Relaxed structures from a DFT study of these cases:
- an O vacancy with added N near the interface of amorphous HfO2 on amorphous In2O3
- an O vacancy near the interface of amorphous HfO2 on amorphous In2O3

They can include metastable forms and reference structures, such as a clean host or a free molecule. Learned potentials proposed many of the starting structures, and made any amorphous part.

A periodic cell (Hf40In52NO157, charge +3), relaxed in r2SCAN:
250
Lattice="11 0 0 0 11 0 0 0 26.2338" pbc="T T T"
O 10.871 9.487 0.001
Hf 7.724 8.113 0.219
Hf 5.641 5.429 0.318
O 9.53 7.164 0.293
O 5.805 9.447 0.298
O 10.943 4.555 0.411
In 1.807 5.636 0.494
O 3.919 6.366 0.5
O 1.023 0.832 0.578
In 9.801 0.216 0.662
O 7.692 0.885 0.761
O 2.677 3.646 0.993
O 2.731 9.671 1.12
In 4.219 8.246 1.296
In 5.683 0.325 1.403
In 0.709 2.884 1.403
O 3.743 1.257 1.599
O 6.528 7.114 1.594
O 8.646 9.366 1.659
O 9.861 1.974 1.939
In 10.745 8.305 1.855
In 7.874 2.841 2.028
O 1.536 7.198 2.011
O 5.58 4.57 2.108
In 2.077 0.146 2.452
O 6.054 1.992 2.671
In 4.164 3.063 2.671
O 0.942 4.716 2.895
O 0.173 10.16 3.064
O 8.155 4.668 3.156
O 1.302 1.923 3.319
O 4.289 7.463 3.336
In 7.47 9.25 3.321
O 5.573 10.193 3.301
In 6.294 6.041 3.435
In 10.094 5.349 3.541
In 2.353 6.409 3.72
O 10.063 7.465 3.722
In 10.236 1.444 3.982
O 8.202 1.976 4.105
O 3.474 4.528 4.124
O 7.13 7.623 4.456
O 2.63 10.562 4.541
In 6.286 0.969 4.596
In 1.571 3.581 4.611
O 4.254 2.032 4.669
In 4.202 9.062 4.77
O 10.401 3.431 4.882
In 0.73 9.532 5.004
O 7.844 10.438 4.978
O 2.225 8.027 5.19
In 8.101 3.726 5.272
O 6.292 5.115 5.404
O 1.293 5.572 5.538
O 9.188 5.515 5.611
In 8.911 7.532 5.579
O 10.656 0.444 5.762
In 4.722 3.75 5.81
In 3.122 0.913 6.136
O 6.601 2.499 6.204
O 5.054 10.807 6.234
O 1.769 2.63 6.482
O 10.339 8.853 6.501
O 4.58 7.992 6.605
In 8.941 10.493 6.698
In 10.761 4.769 6.795
In 2.533 6.752 6.917
In 5.933 6.4 7.125
O 4.063 5.255 7.188
O 7.59 7.91 7.165
O 4.135 2.397 7.539
In 0.247 1.582 7.567
O 9.749 3.087 7.649
O 1.819 10.985 7.667
In 5.921 1.387 7.837
In 5.639 9.409 7.839
O 7.359 10.828 8.078
O 1.365 5.101 8.211
O 9.67 5.9 8.325
In 2.804 3.698 8.449
O 1.569 7.749 8.442
O 10.021 0.028 8.536
In 0.442 9.435 8.591
O 7.118 5.153 8.664
In 8.136 7.187 9.082
O 5.979 7.742 9.083
O 4.633 10.952 9.093
In 8.955 4.056 9.342
O 1.395 2.25 9.377
In 0.344 6.389 9.547
In 2.643 0.501 9.642
O 6.525 2.231 9.664
O 9.977 8.199 9.773
In 8.456 0.308 9.985
O 4.008 4.545 9.998
In 5.962 4.198 10.094
O 1.371 10.078 10.439
O 9.255 2.21 10.596
O 10.452 4.788 10.652
O 6.742 10.216 10.807
O 3.752 7.794 10.902
In 5.458 0.867 10.965
In 5.731 8.371 11.077
In 0.317 2.861 11.15
O 3.548 1.442 11.345
O 7.689 7.364 11.258
In 3.158 5.825 11.372
O 7.448 4.468 11.516
O 1.21 6.821 11.494
In 9.594 8.353 11.808
In 2.085 8.741 11.839
O 9.117 10.417 11.849
O 1.919 4.163 11.854
O 6.751 1.344 12.49
In 8.274 2.773 12.528
O 0.876 1.528 12.781
In 0.248 5.413 12.848
In 7.663 6.013 12.925
In 2.902 2.558 13.05
O 10.194 3.648 13.033
O 5.978 8.846 13.117
O 0.228 8.964 13.114
O 4.457 4.159 13.223
O 4.176 6.471 13.207
In 7.326 10.457 13.218
O 9.568 6.808 13.261
O 3.271 9.252 13.444
In 10.477 10.92 13.374
O 9.208 1.504 14.026
N 3.931 5.309 13.966
O 7.275 3.538 14.331
O 1.58 3.789 14.389
O 3.728 1.189 14.549
O 8.91 9.428 14.516
O 6.489 6.129 14.592
Hf 4.694 8.226 14.609
Hf 0.087 2.542 14.68
O 0.746 6.335 14.721
In 2.351 10.566 14.753
Hf 5.498 4.239 15.073
Hf 10.528 8.008 15.077
O 6.926 0.349 15.154
O 0.52 0.476 15.169
Hf 2.375 5.372 15.539
O 1.285 8.849 15.558
Hf 8.003 2.148 15.72
O 9.694 3.545 15.742
O 6.376 8.513 15.746
O 3.638 3.759 16.008
O 3.425 7.129 15.965
O 3.965 9.762 15.966
Hf 4.979 0.642 16.191
O 9.13 6.459 16.16
O 5.981 2.544 16.384
Hf 7.16 6.845 16.547
Hf 8.112 9.986 16.454
O 9.198 0.74 16.607
O 0.927 2.38 16.661
O 5.783 5.291 16.824
O 10.036 9.153 16.825
Hf 2.345 8.483 17.235
Hf 9.404 4.718 17.325
O 1.8 4.998 17.393
Hf 0.136 0.727 17.462
O 6.304 10.709 17.479
O 3.681 1.098 17.625
O 8.11 3.171 17.592
Hf 2.625 3.033 17.701
O 7.833 8.335 17.768
O 1.54 10.315 17.82
O 0.778 7.432 18.017
Hf 6.338 3.923 18.166
O 7.712 5.591 18.314
O 4.467 3.369 18.598
O 10.656 4.449 18.78
Hf 10.034 8.573 18.844
O 8.569 10.311 18.799
O 1.527 1.58 18.993
O 10.098 1.553 19.049
O 3.243 8.975 19.047
Hf 6.627 9.641 19.119
Hf 1.274 5.793 19.35
O 5.874 7.797 19.323
Hf 2.962 0.064 19.375
O 2.164 3.833 19.644
O 3.209 6.22 19.562
O 9.06 7.23 19.919
O 4.983 10.616 19.945
Hf 0.258 2.901 20.146
O 6.158 4.454 20.166
O 10.583 9.908 20.23
Hf 7.167 6.405 20.273
Hf 8.965 0.567 20.427
O 0.499 7.425 20.531
Hf 4.054 7.671 20.463
O 7.22 1.779 20.577
Hf 4.115 3.607 20.559
O 3.712 1.636 20.78
O 7.24 10.213 21.043
O 0.327 4.885 21.167
O 1.991 10.68 21.204
O 8.48 5.099 21.282
O 9.598 2.456 21.362
Hf 5.654 0.731 21.549
O 5.486 6.689 21.5
Hf 0.883 9.053 21.721
Hf 7.482 3.464 21.847
Hf 9.94 6.494 21.829
O 1.117 2.422 21.981
O 3.224 4.69 21.985
O 7.819 7.545 22.024
O 2.8 8.041 22
O 5.398 2.802 22.177
O 9.351 0.087 22.373
O 10.035 8.489 22.617
O 4.278 10.894 22.743
Hf 2.494 1.025 22.816
Hf 8.075 9.527 22.887
Hf 1.35 4.407 23.004
O 0.723 6.456 23.126
O 6.468 4.783 23.17
Hf 10.248 1.744 23.305
Hf 6.453 6.806 23.387
O 6.806 0.314 23.51
O 8.239 2.796 23.557
Hf 4.461 4.363 23.621
O 6.172 8.833 23.642
O 0.831 0.56 23.83
O 3.004 2.79 23.802
O 1.177 9.014 23.808
O 9.306 6.236 23.9
O 10.798 3.61 24.001
O 4.548 6.41 23.951
Hf 2.624 7.283 23.98
O 2.497 5.195 24.512
Hf 5.027 10.28 24.548
Hf 10.479 7.848 24.678
O 8.595 8.978 24.791
O 3.142 0.407 24.867
O 3.525 8.877 24.948
O 9.351 1.093 25.039
Hf 7.421 1.74 25.1
In 9.391 4.665 25.28
O 6.923 6.532 25.388
O 4.988 3.836 25.508
Hf 1.76 10.089 25.536
O 5.478 1.093 25.588
O 1.271 7.327 25.579
In 3.528 2.222 25.87
O 7.79 3.609 26.203

A periodic cell (Hf40In52NO157, charge +3, net moment 2 μB), relaxed in r2SCAN:
250
Lattice="11 0 0 0 11 0 0 0 26.2338" pbc="T T T"
Hf 7.688 8.109 0.228
Hf 5.713 5.385 0.322
O 9.514 7.162 0.282
O 5.764 9.41 0.295
O 10.947 4.559 0.401
In 1.829 5.62 0.475
O 3.969 6.319 0.451
O 0.989 0.849 0.561
In 9.766 0.222 0.673
O 7.665 0.901 0.748
O 2.673 3.648 0.975
O 2.699 9.719 1.075
In 4.092 8.216 1.234
In 5.663 0.307 1.406
In 0.699 2.892 1.399
O 3.732 1.271 1.592
O 6.612 7.006 1.56
O 8.64 9.386 1.623
In 10.78 8.295 1.835
O 9.836 1.992 1.938
O 1.626 7.224 1.958
In 7.853 2.876 2.056
O 5.601 4.537 2.118
In 2.066 0.166 2.448
O 6.062 1.97 2.664
In 4.177 3.052 2.692
O 0.961 4.734 2.883
O 0.205 10.121 3.025
O 8.175 4.7 3.184
O 1.287 1.953 3.3
O 4.321 7.461 3.274
In 7.497 9.297 3.303
O 5.599 10.204 3.283
In 6.264 6.066 3.432
In 10.12 5.345 3.578
In 2.368 6.41 3.698
O 10.086 7.443 3.678
In 10.226 1.506 3.99
O 8.201 2.039 4.12
O 3.487 4.539 4.133
O 7.146 7.656 4.408
O 2.667 10.58 4.499
In 6.31 0.984 4.611
In 1.585 3.596 4.624
O 4.298 2.046 4.667
In 4.244 9.064 4.732
O 10.404 3.488 4.91
O 7.922 10.485 4.934
In 0.789 9.567 4.989
O 2.271 8.033 5.14
In 8.085 3.797 5.284
O 6.283 5.133 5.373
O 1.286 5.6 5.508
In 8.926 7.59 5.52
O 10.735 0.48 5.707
O 9.182 5.57 5.727
In 4.733 3.754 5.837
In 3.201 0.883 6.14
O 5.098 10.749 6.133
O 6.641 2.527 6.217
O 1.848 2.586 6.435
O 10.372 8.875 6.434
O 4.61 7.963 6.552
In 9.022 10.551 6.657
In 10.778 4.822 6.839
In 2.629 6.738 6.859
In 5.984 6.409 7.131
O 7.615 7.948 7.113
O 4.138 5.236 7.261
O 4.195 2.366 7.512
In 0.368 1.607 7.557
O 1.911 10.911 7.643
O 9.888 3.147 7.763
In 5.726 9.448 7.752
In 6.051 1.508 7.926
O 7.428 10.878 8.031
O 1.51 5.013 8.084
O 10.157 0.122 8.413
O 1.571 7.704 8.355
In 2.925 3.632 8.555
O 7.162 5.254 8.59
O 9.826 5.9 8.639
In 0.455 9.402 8.573
In 8.2 7.251 9.027
O 5.965 7.809 9.015
O 4.756 10.982 9.041
O 1.548 2.112 9.425
In 9.112 4.025 9.506
In 0.698 6.21 9.544
In 2.744 0.31 9.644
O 9.611 8.809 9.576
O 6.459 2.448 9.727
In 8.669 10.885 9.924
In 6.027 4.473 10.152
O 3.916 4.306 10.252
O 1.447 9.912 10.462
O 9.329 1.994 10.583
O 0.15 4.5 10.713
O 6.821 10.185 10.835
In 5.602 0.899 10.908
In 5.748 8.165 11.027
O 7.875 7.412 11.147
O 3.684 7.567 11.087
In 0.321 2.458 11.153
O 7.956 4.437 11.286
O 0.471 7.155 11.346
O 3.626 1.205 11.392
O 5.75 5.965 11.663
In 9.71 8.28 11.707
In 3.715 5.586 11.893
In 2.049 8.494 11.941
O 9.258 10.339 11.926
In 8.337 2.722 12.441
O 6.756 1.373 12.555
O 0.95 1.332 12.809
In 0.097 5.479 12.763
In 7.532 6.022 12.791
O 10.289 3.559 12.981
O 6.082 8.86 13.02
In 3.124 2.208 13.13
In 7.425 10.47 13.138
O 2.207 6.037 13.218
O 4.363 3.946 13.257
O 9.436 6.805 13.318
O 0.333 8.839 13.394
O 3.316 9.021 13.511
In 10.5 10.755 13.524
O 9.257 1.465 13.992
O 1.675 3.553 14.083
O 7.304 3.677 14.244
O 6.093 6.292 14.492
Hf 4.983 8.316 14.53
O 8.932 9.47 14.535
O 3.678 0.943 14.633
Hf 0.108 2.43 14.606
Hf 5.445 4.227 14.932
In 2.372 10.22 14.906
O 0.299 6.019 15.021
O 6.963 0.357 15.132
Hf 10.482 7.892 15.135
Hf 2.129 5.198 15.182
O 0.606 0.334 15.251
Hf 8.004 2.162 15.615
O 9.729 3.51 15.655
N 3.692 6.757 15.67
O 6.607 8.589 15.709
O 1.453 8.465 15.809
O 3.595 3.846 15.892
O 4.222 9.694 15.894
O 8.936 6.452 16.115
Hf 4.986 0.614 16.2
O 5.958 2.57 16.245
Hf 8.119 10.015 16.444
O 9.231 0.792 16.572
O 0.951 2.4 16.565
Hf 7.089 6.864 16.618
O 5.805 5.233 16.75
O 3.861 7.174 16.831
O 9.999 9.116 16.805
Hf 9.414 4.713 17.191
O 1.736 5.051 17.213
Hf 0.146 0.761 17.444
O 8.104 3.189 17.478
O 6.321 10.732 17.477
O 3.623 1.063 17.586
Hf 2.584 3.177 17.622
Hf 2.068 8.325 17.702
O 7.811 8.335 17.858
O 1.355 10.211 18.008
Hf 6.331 3.902 18.099
O 0.391 7.328 18.114
O 7.681 5.575 18.312
O 4.435 3.359 18.547
O 10.596 4.391 18.718
O 8.512 10.371 18.78
O 1.526 1.68 18.926
Hf 9.824 8.616 18.859
O 10.1 1.522 19.054
Hf 6.569 9.689 19.133
O 2.871 6.644 19.224
O 3.291 9.146 19.151
O 5.805 7.837 19.316
Hf 2.965 0.178 19.395
Hf 1.068 5.772 19.381
O 2.161 3.959 19.585
O 5.006 10.774 19.923
O 9.012 7.203 19.957
Hf 0.228 2.893 20.134
O 6.114 4.436 20.116
Hf 7.117 6.389 20.25
O 10.433 9.889 20.302
Hf 8.946 0.571 20.45
Hf 3.975 7.689 20.448
Hf 4.109 3.588 20.534
O 7.203 1.796 20.593
O 0.466 7.415 20.625
O 3.631 1.668 20.816
O 7.22 10.223 21.049
O 0.242 4.868 21.147
O 1.899 10.729 21.192
O 8.424 5.107 21.282
O 9.583 2.45 21.354
O 5.403 6.658 21.43
Hf 5.662 0.751 21.595
Hf 0.805 9.09 21.731
Hf 7.444 3.479 21.854
O 3.202 4.731 21.9
Hf 9.876 6.507 21.865
O 1.098 2.448 21.956
O 7.751 7.549 22.02
O 2.758 8.079 21.981
O 5.367 2.812 22.165
O 9.303 0.108 22.412
O 9.976 8.492 22.645
O 4.239 10.893 22.726
Hf 2.464 1.04 22.799
Hf 8.04 9.53 22.901
Hf 1.321 4.408 22.987
O 6.41 4.811 23.139
O 0.695 6.437 23.119
Hf 10.209 1.76 23.318
Hf 6.369 6.834 23.36
O 6.769 0.341 23.512
O 8.203 2.821 23.561
Hf 4.409 4.394 23.6
O 6.118 8.864 23.606
O 0.798 0.583 23.827
O 2.968 2.821 23.761
O 1.127 9.027 23.805
O 9.283 6.242 23.91
O 4.468 6.451 23.869
O 10.771 3.634 23.987
Hf 2.563 7.301 23.96
O 2.482 5.196 24.481
Hf 4.981 10.284 24.551
Hf 10.44 7.862 24.698
O 3.116 0.444 24.841
O 8.552 8.992 24.797
O 3.472 8.894 24.938
O 9.322 1.141 25.057
Hf 7.381 1.771 25.118
In 9.382 4.693 25.304
O 6.875 6.565 25.33
O 4.994 3.83 25.457
Hf 1.712 10.145 25.516
O 5.451 1.083 25.594
O 1.236 7.305 25.57
In 3.527 2.241 25.861
O 7.737 3.672 26.221
O 10.845 9.495 26.216

A periodic cell (Hf40In52NO157, charge +1), relaxed in r2SCAN:
250
Lattice="11 0 0 0 11 0 0 0 26.2338" pbc="T T T"
Hf 7.724 8.119 0.192
Hf 5.648 5.434 0.295
O 9.53 7.165 0.267
O 5.814 9.462 0.276
O 10.955 4.562 0.381
In 1.816 5.642 0.459
O 3.928 6.378 0.478
O 1.018 0.846 0.577
In 9.807 0.231 0.658
O 7.695 0.901 0.754
O 2.681 3.662 0.988
O 2.737 9.679 1.107
In 4.234 8.259 1.273
In 5.683 0.345 1.392
In 0.709 2.907 1.409
O 3.739 1.275 1.595
O 6.526 7.122 1.565
O 8.656 9.379 1.623
In 10.749 8.304 1.837
O 9.852 1.999 1.937
In 7.868 2.88 2.03
O 1.528 7.179 1.986
O 5.583 4.583 2.093
In 2.074 0.156 2.446
O 6.06 2.009 2.657
In 4.171 3.074 2.679
O 0.926 4.696 2.892
O 0.198 10.128 3.033
O 8.162 4.709 3.171
O 1.29 1.941 3.313
O 4.298 7.468 3.308
In 7.487 9.291 3.287
O 5.59 10.208 3.257
In 6.263 6.075 3.424
In 10.109 5.362 3.591
In 2.352 6.416 3.697
O 10.023 7.458 3.683
In 10.222 1.502 3.986
O 8.191 2.034 4.104
O 3.467 4.542 4.13
O 7.108 7.67 4.416
O 2.652 10.581 4.511
In 6.293 0.984 4.606
In 1.564 3.591 4.631
O 4.29 2.046 4.662
In 4.228 9.068 4.762
O 10.376 3.48 4.922
O 7.893 10.479 4.935
In 0.764 9.577 5.003
O 2.24 8.037 5.144
In 8.069 3.79 5.275
O 6.269 5.133 5.374
O 1.25 5.602 5.495
In 8.884 7.595 5.537
O 10.703 0.48 5.713
O 9.159 5.572 5.711
In 4.718 3.757 5.833
O 5.072 10.734 6.137
In 3.182 0.885 6.153
O 6.632 2.513 6.219
O 1.822 2.578 6.436
O 10.33 8.884 6.433
O 4.573 7.964 6.583
In 8.982 10.559 6.672
In 10.743 4.822 6.843
In 2.595 6.739 6.857
O 7.576 7.938 7.13
O 4.105 5.237 7.246
In 5.949 6.404 7.168
O 4.176 2.385 7.505
In 0.337 1.609 7.571
O 1.876 10.924 7.649
O 9.853 3.148 7.764
In 5.672 9.444 7.809
In 6.024 1.523 7.947
O 1.491 5.012 8.07
O 7.381 10.876 8.053
O 1.514 7.708 8.324
O 10.106 0.133 8.42
In 2.909 3.638 8.577
O 7.123 5.244 8.616
O 9.791 5.909 8.613
In 0.411 9.409 8.593
O 4.692 0.004 9.034
In 8.164 7.252 9.052
O 5.93 7.789 9.051
O 1.511 2.13 9.431
In 9.114 4.021 9.534
In 0.667 6.201 9.531
O 9.554 8.839 9.577
In 2.69 0.33 9.679
O 6.399 2.429 9.762
In 8.603 10.877 9.961
In 6.006 4.467 10.202
O 3.895 4.349 10.251
O 1.407 9.915 10.455
O 9.294 1.967 10.601
O 0.068 4.477 10.661
O 6.71 10.106 10.834
In 5.535 0.858 10.929
O 3.645 7.59 11.107
In 5.708 8.133 11.101
In 0.283 2.458 11.191
O 7.886 7.403 11.165
O 7.931 4.397 11.298
O 0.43 7.17 11.284
O 3.575 1.266 11.41
O 5.75 5.968 11.715
In 9.711 8.306 11.72
In 3.705 5.615 11.931
In 1.995 8.483 11.971
O 9.123 10.339 11.963
O 6.736 1.258 12.532
In 8.269 2.667 12.475
O 0.934 1.35 12.84
In 0.103 5.473 12.781
In 7.616 6.002 12.771
O 10.253 3.572 12.966
O 2.091 6.03 13.093
O 5.959 8.728 13.14
In 3.125 2.303 13.172
In 7.286 10.349 13.193
O 4.383 3.994 13.266
O 9.505 6.812 13.326
O 0.233 8.906 13.28
O 3.241 9.238 13.475
In 10.381 10.789 13.552
O 9.232 1.496 14.025
O 1.677 3.615 14.126
O 7.188 3.456 14.23
Hf 0.093 2.515 14.628
O 6.764 6.008 14.645
O 8.845 9.42 14.577
O 3.723 0.996 14.651
Hf 4.694 8.373 14.681
In 2.266 10.442 14.818
N 4.099 6.405 14.925
Hf 5.434 4.345 14.981
O 0.418 6.096 15.047
Hf 10.48 7.878 15.134
O 6.901 0.336 15.165
O 0.499 0.441 15.241
Hf 2.303 5.337 15.226
O 1.319 8.666 15.606
Hf 7.961 2.167 15.652
O 9.683 3.555 15.653
O 6.388 8.541 15.8
O 3.577 3.798 15.917
O 3.892 9.733 16.117
O 3.53 6.999 16.224
Hf 4.98 0.664 16.257
O 5.928 2.58 16.343
O 9.105 6.524 16.268
Hf 7.118 6.83 16.541
Hf 8.101 10.004 16.471
O 9.175 0.769 16.6
O 0.905 2.411 16.616
O 5.748 5.297 16.842
O 10.048 9.209 16.837
Hf 9.432 4.725 17.238
O 1.774 5.036 17.296
Hf 2.351 8.46 17.303
Hf 0.122 0.737 17.443
O 8.099 3.203 17.5
O 6.292 10.716 17.512
Hf 2.585 3.152 17.621
O 3.674 1.136 17.661
O 7.846 8.345 17.817
O 1.54 10.311 17.804
Hf 6.322 3.924 18.113
O 0.728 7.464 18.064
O 7.708 5.573 18.309
O 4.427 3.419 18.558
O 10.629 4.441 18.757
Hf 9.98 8.582 18.813
O 8.544 10.343 18.814
O 1.49 1.603 18.965
O 10.068 1.568 19.041
O 3.204 9.001 19.13
Hf 6.617 9.644 19.134
Hf 1.24 5.797 19.278
O 5.849 7.803 19.329
Hf 2.942 0.106 19.355
O 3.177 6.24 19.523
O 2.137 3.862 19.612
O 9.079 7.194 19.917
O 4.972 10.654 19.931
Hf 0.24 2.913 20.12
O 6.149 4.437 20.142
Hf 7.172 6.388 20.22
O 10.564 9.902 20.216
Hf 8.956 0.582 20.423
Hf 4.092 3.627 20.515
Hf 4.04 7.649 20.465
O 7.21 1.784 20.576
O 0.518 7.406 20.566
O 3.69 1.662 20.77
O 7.215 10.231 21.055
O 0.3 4.886 21.16
O 1.966 10.71 21.208
O 8.451 5.112 21.295
O 9.585 2.47 21.356
Hf 5.631 0.75 21.528
O 5.488 6.649 21.482
Hf 0.874 9.06 21.692
Hf 7.462 3.471 21.836
Hf 9.941 6.497 21.806
O 1.102 2.433 21.971
O 3.209 4.701 21.964
O 7.805 7.579 21.993
O 2.807 8.047 22.009
O 5.381 2.817 22.162
O 9.347 0.096 22.371
O 10.034 8.498 22.606
O 4.272 10.912 22.737
Hf 2.477 1.035 22.805
Hf 8.069 9.532 22.874
Hf 1.337 4.418 22.982
O 0.707 6.457 23.142
O 6.464 4.774 23.186
Hf 10.239 1.759 23.293
Hf 6.461 6.803 23.349
O 6.804 0.316 23.526
O 8.228 2.796 23.546
Hf 4.452 4.37 23.597
O 6.168 8.831 23.638
O 0.824 0.582 23.837
O 2.994 2.801 23.793
O 1.177 9.029 23.79
O 9.283 6.253 23.882
O 4.55 6.418 23.929
O 10.784 3.628 23.985
Hf 2.63 7.295 23.967
O 2.495 5.205 24.496
Hf 5.032 10.293 24.536
Hf 10.482 7.856 24.654
O 8.6 8.991 24.777
O 3.14 0.415 24.863
O 3.529 8.886 24.937
O 9.354 1.115 25.039
Hf 7.42 1.748 25.095
In 9.387 4.691 25.27
O 6.921 6.542 25.363
O 4.976 3.847 25.491
Hf 1.76 10.091 25.524
O 5.472 1.111 25.585
O 1.277 7.353 25.569
In 3.52 2.235 25.862
O 7.783 3.636 26.2
O 10.872 9.497 26.216

A periodic cell (Hf40In52NO157, charge +4, net moment 1 μB), relaxed in HSE06:
250
Lattice="11 0 0 0 11 0 0 0 26.2338" pbc="T T T"
O 10.865 9.483 0.018
Hf 5.631 5.44 0.33
O 9.531 7.175 0.323
Hf 7.728 8.098 0.252
O 5.763 9.431 0.334
O 10.955 4.516 0.405
In 1.8 5.605 0.493
O 3.906 6.358 0.491
O 1.008 0.834 0.585
In 9.793 0.206 0.669
O 7.692 0.865 0.767
O 2.676 3.624 0.995
O 2.688 9.686 1.117
In 4.137 8.245 1.253
In 5.682 0.314 1.42
In 0.711 2.864 1.411
O 3.751 1.254 1.614
O 6.556 7.05 1.576
O 8.625 9.365 1.69
In 10.765 8.294 1.866
O 9.867 1.942 1.959
In 7.89 2.813 2.026
O 1.541 7.166 1.997
O 5.575 4.57 2.117
In 2.069 0.152 2.453
O 6.07 1.985 2.668
In 4.182 3.063 2.673
O 0.94 4.695 2.894
O 8.181 4.647 3.142
O 0.214 10.119 3.077
O 1.297 1.913 3.329
O 4.266 7.502 3.285
In 6.37 6.029 3.406
In 7.479 9.299 3.364
O 5.588 10.225 3.351
In 10.111 5.336 3.533
In 2.365 6.404 3.703
O 10.092 7.429 3.71
In 10.24 1.468 4.007
O 8.211 1.989 4.114
O 3.464 4.536 4.116
O 7.186 7.621 4.42
In 6.294 1.008 4.614
In 1.584 3.578 4.601
O 2.653 10.574 4.57
O 4.275 2.08 4.673
In 4.185 9.062 4.71
O 10.422 3.431 4.891
In 0.754 9.544 5.014
O 7.837 10.469 5.018
In 8.101 3.748 5.244
O 2.227 8.014 5.177
O 6.299 5.153 5.377
O 1.301 5.561 5.539
O 9.205 5.502 5.597
In 8.954 7.516 5.557
O 10.661 0.448 5.767
In 4.733 3.805 5.8
In 3.158 0.946 6.137
O 6.623 2.563 6.204
O 5.1 10.948 6.302
O 1.784 2.631 6.478
O 10.342 8.867 6.477
O 4.629 8.116 6.555
In 8.955 10.497 6.711
In 10.779 4.757 6.776
In 2.509 6.755 6.895
In 5.938 6.5 7.033
O 4.098 5.358 7.144
O 7.63 7.859 7.138
O 4.166 2.473 7.516
In 0.275 1.569 7.561
O 1.843 0.007 7.682
O 9.816 3.084 7.665
In 5.944 1.447 7.826
In 5.618 9.497 7.84
O 7.38 10.869 8.102
O 1.391 5.115 8.22
O 9.686 5.899 8.288
In 2.794 3.686 8.419
O 1.556 7.755 8.418
O 10.04 0.025 8.545
In 0.465 9.453 8.6
O 7.171 5.174 8.729
O 5.994 7.827 9.048
O 4.636 0.006 9.119
In 8.132 7.181 9.06
In 8.981 4.061 9.299
O 1.41 2.256 9.389
In 0.312 6.408 9.507
In 2.652 0.517 9.659
O 6.512 2.272 9.665
O 9.969 8.195 9.764
O 4.031 4.526 9.945
In 8.467 0.329 9.988
In 5.989 4.232 10.111
O 1.413 10.067 10.434
O 9.234 2.245 10.6
O 10.443 4.803 10.637
O 6.732 10.253 10.842
O 3.761 7.781 10.926
In 5.477 0.919 10.963
In 5.734 8.407 11.042
In 0.307 2.885 11.136
In 3.08 5.831 11.172
O 7.675 7.39 11.243
O 3.562 1.443 11.369
O 1.193 6.835 11.453
O 7.344 4.496 11.646
O 1.926 4.18 11.844
In 9.582 8.371 11.787
In 2.085 8.739 11.844
O 9.116 10.427 11.843
O 6.77 1.361 12.497
In 8.269 2.81 12.549
O 0.855 1.547 12.757
In 0.222 5.44 12.812
In 7.61 6.099 12.941
In 2.863 2.515 13.036
O 10.202 3.673 13.036
O 4.058 6.386 13.147
O 5.965 8.818 13.106
O 0.219 8.975 13.097
O 4.441 4.216 13.232
O 9.542 6.831 13.242
In 7.304 10.457 13.198
In 10.457 10.926 13.38
O 3.257 9.234 13.452
N 3.917 5.304 13.845
O 9.223 1.528 14.029
O 7.262 3.512 14.388
O 1.627 3.787 14.376
O 8.912 9.44 14.495
O 3.717 1.185 14.554
O 6.375 6.123 14.581
Hf 4.697 8.251 14.639
Hf 0.1 2.556 14.664
O 0.736 6.321 14.696
In 2.352 10.554 14.759
Hf 10.522 8.013 15.05
O 0.536 0.485 15.139
Hf 5.514 4.174 15.145
O 6.933 0.334 15.15
Hf 2.345 5.372 15.57
O 1.283 8.842 15.558
Hf 8.028 2.114 15.733
O 6.397 8.503 15.728
O 9.705 3.515 15.76
O 3.428 7.11 15.939
O 3.655 3.795 16.006
O 3.981 9.753 15.955
O 9.078 6.408 16.138
Hf 4.986 0.625 16.202
O 5.986 2.52 16.403
Hf 8.111 9.956 16.45
O 9.22 0.7 16.604
O 0.955 2.381 16.643
Hf 7.151 6.825 16.566
O 5.82 5.233 16.834
O 9.999 9.061 16.806
Hf 9.393 4.694 17.333
Hf 2.316 8.479 17.256
O 1.788 4.992 17.387
Hf 0.151 0.75 17.462
O 6.31 10.696 17.476
O 3.678 1.09 17.619
O 8.117 3.141 17.602
Hf 2.633 3.02 17.719
O 7.794 8.316 17.771
O 1.516 10.303 17.824
O 0.776 7.42 18.027
Hf 6.365 3.887 18.217
O 7.708 5.567 18.332
O 4.477 3.358 18.606
O 10.661 4.441 18.774
O 8.575 10.282 18.795
Hf 10.023 8.56 18.864
O 1.542 1.586 18.979
O 3.247 8.985 19.033
O 10.115 1.536 19.053
Hf 6.625 9.63 19.125
O 5.868 7.794 19.341
Hf 2.966 0.059 19.396
Hf 1.262 5.79 19.371
O 3.183 6.252 19.546
O 2.17 3.833 19.636
O 9.031 7.24 19.935
O 4.986 10.602 19.958
Hf 0.26 2.894 20.156
O 6.151 4.442 20.187
O 10.572 9.897 20.244
Hf 7.157 6.402 20.305
Hf 8.973 0.547 20.435
O 0.466 7.42 20.53
Hf 4.043 7.678 20.469
O 7.222 1.773 20.588
Hf 4.119 3.583 20.574
O 3.711 1.616 20.786
O 7.25 10.204 21.042
O 0.323 4.868 21.16
O 1.984 10.668 21.204
O 8.475 5.087 21.289
O 9.614 2.419 21.363
O 5.467 6.696 21.502
Hf 5.669 0.712 21.567
Hf 0.869 9.043 21.738
Hf 7.468 3.459 21.869
Hf 9.931 6.482 21.852
O 1.13 2.415 21.976
O 3.224 4.67 21.98
O 2.778 8.045 21.997
O 7.81 7.516 22.057
O 5.396 2.786 22.179
O 9.348 0.065 22.378
O 10.024 8.466 22.633
Hf 2.504 1.025 22.817
O 4.276 10.893 22.754
Hf 8.067 9.513 22.905
Hf 1.351 4.392 23
O 0.742 6.443 23.093
O 6.446 4.785 23.162
Hf 10.244 1.719 23.31
Hf 6.411 6.812 23.403
O 6.798 0.302 23.509
O 8.238 2.774 23.56
Hf 4.444 4.358 23.636
O 6.156 8.838 23.64
O 0.841 0.546 23.825
O 3.007 2.782 23.808
O 1.152 8.997 23.827
O 9.35 6.202 23.93
O 10.802 3.583 23.989
O 4.518 6.406 23.95
Hf 2.593 7.275 23.986
O 2.492 5.179 24.502
Hf 5.01 10.271 24.563
Hf 10.464 7.838 24.703
O 8.578 8.953 24.802
O 3.145 0.418 24.875
O 9.35 1.067 25.041
O 3.493 8.882 24.959
Hf 7.425 1.722 25.113
In 9.416 4.617 25.277
O 6.904 6.538 25.382
O 4.998 3.831 25.512
Hf 1.735 10.121 25.529
O 5.485 1.073 25.602
O 1.244 7.275 25.573
In 3.549 2.22 25.881
O 7.83 3.569 26.206
